Relaxed structures from a DFT study of one H2 molecule in organosilicate glass (SiCOH) with one methyl group to each Si (modelled as Si22C22O33H66)

They can include metastable forms, forms that only their symmetry keeps from distorting, and reference structures, such as a clean host or a free molecule. Many lattices were held, and may come from another functional. Learned potentials proposed many of the starting structures, and made any amorphous part.

A cell of the film with one added H2 (22 C, 68 H, 33 O and 22 Si atoms), relaxed in r2SCAN+rVV10:
145
Lattice="12.3945 -0.1529 0.0934 -0.1521 12.0076 0.1371 0.0972 0.1353 11.3159" pbc="T T T"
H 4.457 3.652 0.158
H 11.83 2.707 0.332
H 5.152 10.013 0.318
C 5.453 11.067 0.304
H 4.999 1.982 0.361
H 11.431 10.827 0.358
H 1.175 0.655 0.506
H 6.157 3.316 0.507
Si 0.076 5.218 0.489
Si 7.291 11.239 0.477
H 7.613 1.662 0.658
C 5.133 3.004 0.726
C 5.804 6.649 0.747
H 4.772 6.288 0.846
H 2.532 1.648 1.048
H 9.168 3.429 1.043
H 9.812 7.214 1.01
H 8.482 5.058 1.08
C 9.199 8.116 1.102
C 0.891 8.717 1.107
H 1.387 9.692 1.113
H 4.944 11.576 1.131
C 1.994 0.712 1.229
O 1.512 4.978 1.227
H 2.527 11.887 1.172
H 6.453 5.962 1.298
H 5.854 7.622 1.251
H 12.241 8.72 1.49
H 9.8 8.876 1.612
C 8.847 4.238 1.708
O 11.386 5.459 1.733
H 8.354 7.896 1.762
H 1.359 8.094 1.876
O 7.695 10.855 2.012
H 3.964 8.821 2.222
H 8.016 3.878 2.319
Si 4.745 3.155 2.519
O 3.262 3.777 2.733
Si 10.262 4.819 2.728
Si 2.124 4.917 2.722
H 9.146 1.572 2.784
Si 1.32 0.664 2.942
O 2.763 6.353 3.083
O 0.469 2.019 3.206
O 0.184 11.397 3.24
O 4.748 1.708 3.27
O 5.823 4.127 3.254
C 3.997 8.894 3.314
O 10.012 10.661 3.259
Si 8.48 11.219 3.38
C 8.611 1.024 3.565
H 7.584 1.404 3.611
O 10.906 3.573 3.557
H 11.594 8.1 3.557
H 4.977 9.298 3.591
H 3.228 9.61 3.625
O 0.983 4.541 3.8
O 9.836 5.975 3.784
O 2.511 0.51 4.045
Si 3.712 7.24 4.067
Si 11.382 10.504 4.136
Si 12.356 3.142 4.163
O 5.126 6.46 4.287
C 11.817 8.736 4.417
H 9.108 1.264 4.511
Si 3.896 1.176 4.569
Si 5.936 5.088 4.557
H 0.489 8.792 4.557
O 7.72 10.443 4.597
O 7.485 5.399 4.799
O 8.372 7.899 4.775
Si 8.797 6.345 4.976
H 5.027 11.11 5.052
H 11.253 8.34 5.266
O 3.499 2.446 5.508
O 2.974 7.391 5.51
Si 8.012 9.229 5.641
O 11.137 11.274 5.567
C 4.756 11.983 5.65
H 5.842 0.446 5.841
O 5.346 4.319 5.859
C 12.239 2.747 5.951
H 0.105 6.312 5.999
H 11.486 1.969 6.107
H 5.686 8.633 6.134
H 0.806 2.522 6.22
O 2.782 4.85 6.237
Si 3.932 3.716 6.42
H 11.97 3.627 6.542
O 9.314 9.614 6.542
H 4.215 11.64 6.537
C 9.498 6.068 6.654
Si 2.439 6.38 6.68
C 6.561 8.935 6.718
H 8.887 0.654 6.846
H 9.826 5.031 6.782
C 0.634 6.592 6.916
H 10.345 6.726 6.861
Si 10.356 10.807 6.922
H 0.389 7.634 7.147
H 3.84 9.52 7.183
H 6.299 9.823 7.302
H 8.739 6.275 7.417
H 6.777 8.135 7.434
C 9.593 0.206 7.553
H 0.264 5.974 7.741
H 10.262 0.995 7.913
O 3.271 6.688 8.045
H 2.295 9.735 8.023
O 11.462 10.201 7.95
C 4.051 3.223 8.184
C 3.364 9.539 8.165
H 6.588 5.442 8.322
H 4.93 2.606 8.396
H 3.159 2.649 8.454
H 8.865 11.84 8.546
H 3.788 10.367 8.742
H 2.221 0.285 8.829
H 4.083 4.111 8.819
Si 3.61 7.939 9.038
C 6.654 5.337 9.411
H 2.473 0.508 9.493
O 5.133 7.777 9.547
Si 11.431 9.741 9.512
O 0.347 8.961 9.637
H 5.948 4.561 9.708
H 7.662 4.979 9.653
O 10.08 8.877 9.766
O 7.71 7.824 10.072
H 0.458 3.565 10.155
H 7.861 1.397 10.258
Si 6.344 6.951 10.267
O 2.632 7.847 10.339
H 11.144 3.85 10.412
H 12.325 11.858 10.366
H 10.559 11.815 10.466
C 11.468 11.224 10.612
Si 8.783 8.83 10.749
H 5.191 11.632 10.678
O 0.328 6.604 10.786
Si 1.081 8.052 10.772
O 8.144 10.332 10.788
C 12.074 3.689 10.968
C 8.137 1.079 11.27
H 9.228 1.139 11.357

A cell of the film with one added H2 (22 C, 68 H, 33 O and 22 Si atoms), relaxed in r2SCAN+rVV10:
145
Lattice="12.3945 -0.1529 0.0934 -0.1521 12.0076 0.1371 0.0972 0.1353 11.3159" pbc="T T T"
H 4.499 3.763 0.12
H 5.003 2.074 0.268
H 11.784 2.738 0.355
H 11.317 10.902 0.358
H 1.107 0.698 0.487
H 6.186 3.379 0.464
Si 0.035 5.249 0.495
H 4.999 10.069 0.504
C 5.322 11.116 0.472
Si 7.17 11.238 0.517
H 7.571 1.651 0.703
C 5.155 3.08 0.669
C 5.683 6.714 0.73
H 4.638 6.396 0.844
H 2.525 1.592 1.042
H 9.153 3.454 1.048
H 9.722 7.229 0.973
H 8.423 5.063 1.141
C 9.102 8.124 1.084
H 2.415 11.83 1.119
C 1.933 0.686 1.204
O 1.469 5.011 1.234
H 6.317 5.971 1.224
C 0.739 8.743 1.152
H 1.187 9.741 1.175
H 5.793 7.656 1.281
H 4.892 11.634 1.337
H 12.082 8.69 1.533
H 9.7 8.883 1.597
C 8.826 4.238 1.74
O 11.349 5.498 1.739
H 8.266 7.886 1.749
H 1.236 8.132 1.912
O 7.663 10.834 2.02
H 8.02 3.841 2.36
H 3.881 8.892 2.37
Si 4.746 3.18 2.461
O 3.281 3.841 2.668
Si 10.247 4.834 2.743
Si 2.114 4.944 2.713
H 9.139 1.54 2.794
Si 1.281 0.647 2.925
O 2.721 6.388 3.098
O 4.691 1.706 3.158
O 0.466 2.022 3.197
O 5.84 4.084 3.258
O 9.965 10.617 3.278
O 0.124 11.4 3.252
Si 8.439 11.195 3.39
C 3.952 8.903 3.462
C 8.59 1.001 3.572
H 7.567 1.396 3.605
O 10.921 3.592 3.554
H 11.573 8.083 3.654
H 4.942 9.289 3.727
O 1.015 4.527 3.823
O 9.823 5.979 3.81
H 3.197 9.602 3.838
O 2.492 0.478 4.005
Si 3.69 7.207 4.122
Si 12.364 3.142 4.164
Si 11.335 10.501 4.161
O 5.109 6.418 4.259
Si 3.865 1.199 4.484
H 9.079 1.238 4.522
C 11.797 8.748 4.491
Si 5.93 5.058 4.553
H 0.473 8.823 4.622
O 7.656 10.424 4.597
O 7.472 5.39 4.811
O 8.353 7.893 4.805
Si 8.78 6.34 5
H 5.092 11.205 5.006
O 3.448 2.504 5.37
H 11.248 8.371 5.359
C 4.922 0.061 5.457
O 2.992 7.253 5.588
O 11.066 11.3 5.572
Si 7.955 9.223 5.653
H 5.83 0.579 5.788
C 12.231 2.734 5.947
O 5.337 4.296 5.857
H 11.48 1.95 6.088
H 0.148 6.228 6.094
H 5.659 8.498 6.147
H 0.795 2.512 6.225
Si 3.969 3.615 6.437
H 11.951 3.607 6.543
O 2.827 4.761 6.538
H 4.242 11.704 6.48
O 9.238 9.649 6.564
C 9.479 6.051 6.678
C 6.5 8.902 6.719
H 9.813 5.014 6.792
Si 2.468 6.324 6.824
H 8.784 0.672 6.859
H 10.325 6.709 6.89
Si 10.279 10.845 6.929
C 0.655 6.526 7.017
H 0.4 7.572 7.222
H 3.728 9.658 7.201
H 6.165 9.807 7.234
H 8.72 6.244 7.445
C 9.529 0.257 7.548
H 6.764 8.175 7.492
H 0.266 5.925 7.846
H 10.203 1.065 7.85
H 2.106 9.738 7.911
O 11.383 10.244 7.96
H 3.773 1.818 8.09
C 4.268 2.795 8.067
C 3.173 9.652 8.143
H 6.35 5.7 8.212
O 3.277 6.785 8.158
H 5.335 2.642 8.252
H 6.126 0.14 8.361
H 8.842 11.918 8.577
H 3.465 10.535 8.723
H 6.307 11.536 8.761
H 3.868 3.387 8.895
Si 3.516 8.109 9.087
C 6.212 5.505 9.282
H 5.27 4.965 9.39
Si 11.326 9.793 9.523
H 7.024 4.847 9.614
O 5.044 8.088 9.622
O 0.218 8.99 9.669
O 9.953 8.962 9.762
O 7.637 7.789 10.05
H 0.415 3.58 10.175
Si 6.177 7.082 10.247
H 7.738 1.395 10.294
H 11.103 3.873 10.425
O 2.54 7.995 10.387
H 10.546 11.937 10.42
H 12.311 11.857 10.381
C 11.405 11.286 10.607
Si 8.66 8.843 10.74
O 0.293 6.628 10.788
Si 0.978 8.11 10.806
O 7.938 10.308 10.789
H 5 11.694 10.879
C 12.031 3.715 10.983
C 8.046 1.063 11.291
H 9.14 1.091 11.337

A cell of the film (22 C, 66 H, 33 O and 22 Si atoms), relaxed in r2SCAN+rVV10:
143
Lattice="12.3945 -0.1529 0.0934 -0.1521 12.0076 0.1371 0.0972 0.1353 11.3159" pbc="T T T"
H 4.577 3.778 0.144
H 5.031 2.074 0.27
H 11.373 10.892 0.319
C 5.412 11.127 0.304
H 11.788 2.736 0.369
H 5.08 10.083 0.355
H 1.131 0.702 0.481
H 6.246 3.342 0.511
Si 0.04 5.246 0.512
Si 7.252 11.247 0.476
H 7.64 1.662 0.665
C 5.204 3.068 0.693
C 5.748 6.703 0.748
H 4.704 6.382 0.863
H 2.532 1.616 1.047
H 9.784 7.216 0.992
H 9.166 3.438 1.072
C 9.168 8.116 1.089
C 0.814 8.75 1.129
H 1.292 9.734 1.135
H 4.916 11.682 1.108
H 2.451 11.854 1.115
C 1.954 0.7 1.201
O 1.48 5.003 1.237
H 8.446 5.052 1.151
H 6.383 5.972 1.259
H 5.851 7.656 1.282
H 12.162 8.734 1.513
H 9.769 8.877 1.597
C 8.841 4.228 1.757
O 11.362 5.493 1.765
H 8.328 7.891 1.754
H 1.295 8.135 1.897
O 7.653 10.847 2.007
H 3.951 8.861 2.348
H 8.029 3.841 2.377
Si 4.762 3.153 2.477
O 3.286 3.8 2.653
Si 2.135 4.921 2.711
H 9.133 1.546 2.805
Si 10.258 4.825 2.764
Si 1.294 0.641 2.919
O 2.767 6.355 3.09
O 4.707 1.676 3.168
O 0.475 2.01 3.207
O 0.136 11.391 3.223
O 5.835 4.063 3.295
O 9.971 10.631 3.253
C 3.989 8.883 3.442
Si 8.44 11.196 3.377
C 8.584 0.998 3.577
H 7.56 1.39 3.614
O 10.936 3.585 3.575
H 11.569 8.082 3.586
H 4.968 9.279 3.731
O 1.034 4.514 3.822
O 9.821 5.965 3.831
H 3.218 9.58 3.789
O 2.5 0.458 4.005
Si 3.718 7.193 4.116
Si 11.343 10.494 4.129
Si 12.382 3.133 4.174
O 5.137 6.41 4.286
C 11.794 8.734 4.434
Si 3.873 1.175 4.491
H 9.073 1.228 4.53
Si 5.935 5.038 4.587
H 0.468 8.8 4.568
O 7.671 10.408 4.581
O 8.313 7.864 4.805
O 7.483 5.347 4.851
Si 8.775 6.322 5.019
H 5.087 11.175 5.051
H 11.24 8.345 5.294
O 3.456 2.485 5.368
C 4.917 0.041 5.486
O 2.995 7.257 5.569
Si 7.967 9.213 5.645
O 11.092 11.279 5.552
H 5.823 0.56 5.819
O 5.324 4.29 5.892
C 12.254 2.726 5.958
H 11.493 1.954 6.102
H 0.141 6.252 6.098
H 0.815 2.491 6.232
H 5.644 8.618 6.189
Si 3.94 3.611 6.436
O 2.79 4.754 6.481
O 9.278 9.609 6.526
H 4.225 11.703 6.509
H 11.988 3.604 6.555
C 9.49 6.072 6.696
C 6.527 8.947 6.747
H 8.815 0.625 6.838
H 9.833 5.04 6.829
Si 2.468 6.319 6.798
H 10.333 6.741 6.887
Si 10.314 10.807 6.906
C 0.662 6.553 7.013
H 0.423 7.604 7.209
H 3.788 9.628 7.229
H 6.268 9.853 7.305
C 9.542 0.199 7.538
H 8.738 6.276 7.467
H 6.764 8.176 7.486
H 10.201 1.005 7.876
H 0.273 5.965 7.851
H 2.16 9.691 7.926
O 11.423 10.2 7.929
C 4.166 2.821 8.087
O 3.309 6.734 8.129
H 3.481 1.971 8.184
H 5.187 2.452 8.229
C 3.225 9.602 8.164
H 6.489 5.641 8.253
H 8.835 11.834 8.545
H 3.51 10.473 8.765
H 3.942 3.519 8.898
Si 3.561 8.039 9.08
C 6.358 5.455 9.325
H 5.447 4.865 9.438
Si 11.387 9.761 9.497
O 5.088 7.998 9.611
O 0.291 8.974 9.645
H 7.202 4.847 9.67
O 10.03 8.909 9.755
O 7.683 7.803 10.063
H 0.402 3.587 10.181
H -0.025 11.987 10.242
H 7.888 1.399 10.264
Si 6.249 7.045 10.263
O 2.581 7.912 10.377
H 10.603 11.914 10.372
H 11.09 3.876 10.453
C 11.462 11.265 10.566
Si 8.738 8.83 10.741
H 5.169 11.666 10.659
O 0.29 6.628 10.806
Si 1.024 8.086 10.796
O 8.074 10.32 10.784
C 12.025 3.716 11
C 8.149 1.07 11.276
H 9.24 1.1 11.371

A cell of the film with one added H2 (22 C, 68 H, 33 O and 22 Si atoms), relaxed in r2SCAN+rVV10:
145
Lattice="11.8319 -0.1017 0.5703 -0.1065 12.2159 -0.0664 0.5727 -0.072 11.2829" pbc="T T T"
H 1.598 7.7 0.249
H 5.976 5.268 0.288
Si 1.677 0.932 0.41
H 2.567 6.231 0.491
O 5.146 1.815 0.661
H 8.281 4.138 0.812
O 1.239 11.62 0.793
H 11.186 1.548 0.855
O 11.538 5.089 0.885
H 4.713 6.358 0.865
C 1.87 6.926 0.97
C 5.333 5.499 1.142
Si 7.279 11.218 1.132
H 4.673 4.644 1.329
H 9.725 11.449 1.324
O 7.201 9.611 1.362
Si 0.392 6.006 1.556
Si 8.179 8.348 1.645
H 8.999 0.773 1.697
O 2.073 1.813 1.724
H 3.299 9.577 1.705
H 2.394 7.393 1.808
O 0.049 9.487 1.765
C 8.85 11.909 1.795
O 5.981 11.907 1.869
Si 5.59 1.229 2.101
Si 1.122 10.662 2.106
O 7.321 7.154 2.277
H 9.778 3.21 2.584
Si 6.329 5.923 2.626
C 2.791 10.03 2.563
O 6.799 2.109 2.68
O 0.834 4.927 2.689
O 9.32 8.816 2.698
O 11.115 6.898 2.777
H 3.423 10.857 2.913
H 8.923 11.726 2.872
O 4.299 1.299 3.09
Si 2.831 1.998 3.135
O 7.241 4.688 3.133
Si 10.831 8.448 3.173
O 0.48 11.514 3.345
H 2.745 9.294 3.373
O 2.978 3.577 3.468
C 9.385 2.943 3.571
H 5.972 9.825 3.629
Si 7.552 3.183 3.663
H 9.677 1.91 3.784
Si 1.892 4.732 3.901
O 5.38 6.374 3.863
O 2.743 6.106 4.126
O 1.96 1.345 4.323
H 9.885 3.597 4.297
H 7.017 8.656 4.446
C 6.397 9.545 4.597
H 0.223 8.857 4.718
Si 1.008 0.096 4.76
Si 4.133 6.521 4.879
H 7.048 10.362 4.928
C 11.002 8.703 4.988
H 0.275 3.44 5.205
H 5.777 2.975 5.343
O 4.013 8.091 5.29
H 10.523 9.636 5.299
C 6.871 2.936 5.369
C 0.968 4.258 5.423
H 10.54 7.882 5.544
H 10.715 1.244 5.607
O 1.755 11.351 5.681
H 7.155 1.954 5.764
H 0.385 5.109 5.797
Si 5.064 9.233 5.815
H 4.05 1.362 5.913
H 7.222 3.698 6.072
O 4.25 10.598 6.082
C 11.346 0.595 6.218
H 1.637 3.924 6.222
H 4.289 4.409 6.157
H 8.323 7.625 6.242
C 4.352 5.478 6.386
H 9.122 6.048 6.367
H 7.358 6.158 6.397
H 10.631 11.965 6.49
C 8.279 6.646 6.731
H 1.591 7.774 6.653
Si 3.028 11.469 6.716
C 3.732 1.002 6.895
H 5.316 5.658 6.873
H 11.647 1.161 7.107
H 3.571 5.71 7.117
H 1.029 7.663 7.131
H 7.2 11.588 7.088
O 5.709 8.7 7.21
H 2.962 1.681 7.28
H 9.638 3.358 7.355
H 4.596 1.042 7.566
H 8.437 10.582 7.862
H 8.632 0.133 8.05
C 7.842 11.497 7.971
H 8.257 2.527 8.092
H 1.639 5.468 8.082
H 2.128 9.763 8.247
C 9.266 2.909 8.283
C 2.518 10.781 8.352
H 9.91 2.055 8.52
Si 8.356 6.834 8.565
H 4.441 3.1 8.679
Si 5.797 8.577 8.824
H 1.729 11.392 8.803
O 9.744 7.598 8.942
H 1.878 4.024 9.072
C 1.723 5.107 9.111
H 3.4 8.014 9.124
H 3.356 10.767 9.057
O 7.136 7.725 9.153
H 11.553 9.943 9.244
O 8.301 5.384 9.305
H 4.475 6.627 9.405
H 5.931 3.579 9.506
C 4.359 7.706 9.55
O 5.916 10.059 9.489
Si 6.808 11.418 9.493
O 5.904 0.476 9.614
H 2.608 5.565 9.557
C 4.931 3.156 9.654
Si 9.268 4.115 9.685
O 10.796 4.658 9.877
C 11.034 9.789 10.196
H 10.169 10.462 10.218
H 4.37 3.861 10.277
Si 10.491 8.04 10.322
Si 5.018 1.518 10.49
O 11.775 7.053 10.519
H 12.325 0.921 10.552
H 0.953 2.63 10.593
Si 12.016 5.437 10.588
H 4.324 7.896 10.626
O 3.539 0.866 10.698
O 7.755 11.448 10.816
C 0.776 1.59 10.876
H 11.719 10.065 11.005
H 7.688 3.022 11.271
C 8.728 3.356 11.271
H 9.357 2.483 11.486
O 9.451 7.788 11.554

A cell of the film with one added H2 (22 C, 68 H, 33 O and 22 Si atoms), relaxed in r2SCAN+rVV10:
145
Lattice="11.8319 -0.1017 0.5703 -0.1065 12.2159 -0.0664 0.5727 -0.072 11.2829" pbc="T T T"
H 1.644 7.71 0.223
H 6.058 5.302 0.291
Si 1.713 0.917 0.421
H 2.636 6.251 0.439
O 5.202 1.815 0.684
H 11.301 1.749 0.791
O 11.635 5.05 0.758
H 4.809 6.445 0.78
O 1.182 11.635 0.828
H 8.33 4.393 0.854
C 1.92 6.919 0.925
C 5.375 5.565 1.103
Si 7.308 11.211 1.178
H 4.671 4.739 1.253
H 9.756 11.479 1.311
Si 0.439 5.968 1.453
O 7.264 9.616 1.486
H 9.018 0.813 1.579
O 2.108 1.807 1.729
Si 8.23 8.341 1.748
H 3.291 9.625 1.735
H 2.421 7.372 1.786
O 0.075 9.459 1.794
C 8.884 11.964 1.761
O 6.018 11.915 1.915
Si 5.628 1.238 2.134
Si 1.1 10.672 2.141
O 7.378 7.124 2.35
H 9.721 3.513 2.58
O 0.853 4.891 2.598
O 11.123 6.844 2.629
C 2.786 10.083 2.592
O 6.835 2.12 2.717
Si 6.276 5.974 2.652
O 9.369 8.776 2.826
H 8.978 11.87 2.847
H 3.413 10.919 2.928
O 4.33 1.319 3.114
Si 2.85 1.992 3.148
Si 10.903 8.356 3.182
O 7.033 4.702 3.301
H 2.753 9.352 3.409
O 0.431 11.504 3.382
C 9.375 3.139 3.549
O 2.965 3.572 3.491
H 5.655 9.606 3.513
H 9.751 2.117 3.668
Si 7.532 3.213 3.721
O 5.25 6.551 3.767
Si 1.846 4.715 3.868
O 2.658 6.101 4.143
O 1.975 1.314 4.319
H 9.845 3.764 4.318
H 6.928 8.783 4.422
C 6.159 9.557 4.482
H 0.48 8.32 4.601
H 6.652 10.52 4.646
H 9.053 10.614 4.727
Si 0.97 0.114 4.779
Si 4.064 6.518 4.867
C 11.245 8.405 4.991
C 0.853 4.235 5.343
H 9.042 11.05 5.331
C 6.993 2.807 5.447
O 3.902 8.034 5.435
H 10.995 9.367 5.445
H 5.911 2.653 5.496
H 10.681 7.626 5.511
H 10.64 1.232 5.566
H 11.999 3.32 5.664
H 0.26 5.086 5.697
O 1.66 11.367 5.744
H 7.47 1.878 5.785
Si 4.964 9.221 5.825
H 4.463 4.307 5.881
H 3.924 1.359 6.025
O 4.136 10.565 6.146
C 11.326 0.683 6.218
H 7.258 3.594 6.16
H 1.49 3.897 6.166
C 4.418 5.339 6.242
H 8.398 7.68 6.26
H 9.142 6.075 6.397
H 7.384 6.243 6.376
H 10.663 12.078 6.616
H 5.368 5.561 6.738
C 8.309 6.7 6.739
Si 2.927 11.441 6.788
C 3.646 0.964 7.007
H 11.643 1.357 7.021
H 3.633 5.395 7.003
H 7.253 11.497 7.115
O 5.769 8.753 7.162
H 2.896 1.633 7.446
H 9.555 3.179 7.461
H 4.536 0.978 7.643
H 8.47 10.506 7.934
H 1.641 5.721 7.961
C 7.878 11.426 8.012
H 8.672 0.06 8.084
H 8.182 2.445 8.308
H 1.978 9.719 8.271
C 9.201 2.825 8.436
C 2.405 10.72 8.405
Si 8.338 6.858 8.578
H 9.839 1.985 8.737
H 4.445 3.048 8.704
H 1.823 4.142 8.743
Si 5.776 8.588 8.778
C 1.715 5.216 8.93
H 3.368 8.011 8.928
H 1.642 11.341 8.885
O 9.698 7.637 9.01
H 3.25 10.653 9.098
O 7.09 7.717 9.153
O 8.285 5.39 9.281
H 4.436 6.631 9.258
H 11.47 9.994 9.26
H 2.621 5.57 9.425
C 4.301 7.707 9.408
O 5.874 10.054 9.482
Si 6.818 11.38 9.516
O 5.967 0.48 9.632
H 5.868 3.61 9.596
C 4.891 3.122 9.699
Si 9.265 4.152 9.721
O 10.802 4.703 9.794
H 0.538 1.018 9.98
C 11 9.825 10.233
H 4.262 3.783 10.307
H 10.128 10.485 10.3
H 1.165 2.619 10.437
Si 10.482 8.07 10.37
Si 5.056 1.485 10.525
Si 12.039 5.473 10.489
O 11.775 7.086 10.513
H 4.201 7.885 10.481
O 3.612 0.764 10.76
C 0.883 1.634 10.818
O 7.742 11.363 10.854
H 11.717 10.105 11.013
H 7.766 3.153 11.44
C 8.79 3.53 11.387
O 9.496 7.809 11.643
H 9.46 2.71 11.67

A cell of the film with one added H2 (22 C, 68 H, 33 O and 22 Si atoms), relaxed in r2SCAN+rVV10:
145
Lattice="11.8319 -0.1017 0.5703 -0.1065 12.2159 -0.0664 0.5727 -0.072 11.2829" pbc="T T T"
H 1.728 7.779 0.295
Si 1.774 1.027 0.427
O 5.253 1.95 0.619
H 8.285 3.667 0.566
H 2.703 6.319 0.572
O 1.122 11.735 0.657
H 11.42 2.001 0.839
H 4.873 6.354 0.783
O 11.683 5.16 0.898
C 1.988 7.011 1.029
C 5.535 5.536 1.085
H 4.932 4.631 1.218
Si 7.463 11.404 1.205
O 7.299 9.806 1.427
H 3.266 9.766 1.511
H 9.903 11.542 1.48
Si 0.498 6.084 1.581
Si 8.154 8.472 1.742
O 0.048 9.576 1.718
H 9.23 0.895 1.817
O 2.206 1.74 1.829
H 2.488 7.491 1.875
C 9.033 12.036 1.924
O 6.153 12.111 1.886
Si 1.083 10.798 1.991
Si 5.759 1.431 2.066
O 7.174 7.416 2.439
C 2.792 10.225 2.386
O 6.982 2.342 2.563
H 10.005 3.247 2.573
Si 6.433 5.989 2.624
O 0.912 5.011 2.731
H 3.419 11.077 2.679
O 11.193 6.972 2.756
O 9.349 8.863 2.763
O 7.557 4.884 3.007
H 9.069 11.858 3.004
O 4.521 1.501 3.113
Si 2.981 1.995 3.219
Si 10.882 8.513 3.162
H 2.815 9.507 3.212
O 0.463 11.694 3.21
C 9.578 3.054 3.564
Si 7.757 3.37 3.579
O 2.965 3.57 3.581
H 5.472 10.452 3.829
H 9.834 2.03 3.853
O 5.434 6.116 3.895
Si 1.927 4.772 3.973
O 2.814 6.117 4.231
H 10.073 3.744 4.258
O 2.26 1.176 4.412
H 6.912 9.673 4.492
Si 1.119 0.043 4.697
H 0.352 8.832 4.65
C 6.019 10.252 4.755
Si 4.251 6.476 4.928
C 11.12 8.752 4.967
C 6.977 3.163 5.246
H 5.89 3.263 5.157
O 4.25 8.071 5.229
H 6.342 11.215 5.163
H 0.274 3.51 5.273
H 10.718 9.713 5.303
O 1.68 11.018 5.42
C 0.958 4.338 5.477
H 10.621 7.957 5.53
H 7.181 2.162 5.646
H 11.005 1.406 5.674
H 0.362 5.194 5.813
H 7.332 3.898 5.973
Si 4.995 9.325 5.963
C 11.573 0.665 6.243
H 4.61 1.033 6.173
H 1.61 4.036 6.303
H 4.375 4.446 6.328
H 8.35 7.653 6.314
H 7.488 6.121 6.36
H 9.256 6.132 6.411
H 1.811 8.04 6.449
C 4.44 5.526 6.498
H 10.872 -0.11 6.574
O 3.859 10.25 6.661
H 4.927 0.918 6.839
C 8.356 6.653 6.759
Si 2.248 10.432 6.837
H 5.397 5.73 6.989
H 11.971 1.16 7.134
H 9.961 3.817 7.128
H 0.362 8.832 7.079
H 3.648 5.797 7.202
C 1.453 8.787 7.167
O 5.937 8.78 7.176
H 7.602 11.901 7.155
H 8.652 2.732 7.616
C 9.611 3.158 7.929
H 2.583 0.387 8.034
H 10.331 2.34 8.018
H 8.892 10.993 7.958
H 1.686 5.877 8.116
C 8.195 11.831 8.073
H 8.885 0.533 8.241
H 1.687 8.432 8.176
C 1.94 11.671 8.175
H 0.873 11.901 8.259
H 4.439 2.846 8.537
Si 8.33 6.775 8.601
Si 5.949 8.674 8.804
H 1.985 4.325 8.909
H 3.785 7.512 9.025
O 9.61 7.685 9.047
C 1.793 5.387 9.09
O 6.964 7.457 9.154
H 2.276 11.31 9.152
H 5.922 3.493 9.259
O 8.412 5.317 9.315
H 11.486 9.989 9.421
C 4.949 3.042 9.486
Si 9.451 4.069 9.53
C 4.302 8.329 9.534
H 3.665 9.219 9.503
O 6.492 10.052 9.459
Si 7.119 11.539 9.536
H 2.667 5.81 9.591
O 6.025 0.419 9.67
O 10.92 4.659 9.918
H 0.716 1.48 9.956
H 4.366 3.79 10.036
Si 10.378 8.084 10.428
C 10.94 9.829 10.355
H 10.102 10.531 10.377
Si 5.125 1.502 10.477
Si 12.073 5.536 10.618
O 11.678 7.118 10.599
H 4.429 8.049 10.584
H 1.385 2.955 10.69
O 3.675 0.83 10.78
H 7.868 2.616 10.769
C 1.034 1.941 10.897
C 8.874 3.014 10.92
O 8.01 11.657 10.892
H 9.553 2.165 11.063
H 11.621 10.065 11.179
H 6.809 5.291 11.543
O 9.349 7.791 11.662
